Relaxed structures: WTeS on MoSe2

In the stack, the two sheets are strained by up to about 3% to share a cell.

The stack (Mo7S7Se14Te7W7), relaxed in r2SCAN+rVV10:
42
Lattice="8.8074 0 0 4.4037 7.6274 0 0 0 24.1218" pbc="T T F"
Se 3.775 0.726 7.007
Se 9.436 1.816 7.007
Se 6.291 2.906 7.007
Se 3.146 3.995 7.007
Se 8.807 5.085 7.007
Se 5.662 6.175 7.007
Se 11.324 7.264 7.007
Mo 0 0 8.66
Mo 5.661 1.089 8.658
Mo 2.517 2.18 8.659
Mo 8.178 3.268 8.658
Mo 5.034 4.359 8.659
Mo 10.695 5.449 8.658
Mo 7.548 6.538 8.659
Se 3.774 0.727 10.314
Se 9.441 1.816 10.31
Se 6.292 2.902 10.313
Se 3.147 3.999 10.31
Se 8.805 5.084 10.305
Se 5.661 6.173 10.314
Se 11.321 7.267 10.313
S 5.344 0.897 13.739
S 8.483 1.987 13.744
S 2.826 3.072 13.744
S 5.971 4.166 13.741
S 12.264 6.343 13.741
S 6.602 7.436 13.74
S 9.12 5.256 13.751
W 0.31 0.17 15.225
W 3.456 1.258 15.227
W 6.6 2.35 15.227
W 9.747 3.438 15.226
W 4.084 4.528 15.226
W 7.229 5.619 15.226
W 10.377 6.709 15.227
Te 5.343 0.896 17.131
Te 8.489 1.986 17.131
Te 2.826 3.076 17.131
Te 5.972 4.166 17.13
Te 9.117 5.255 17.131
Te 12.263 6.344 17.13
Te 6.601 7.434 17.13
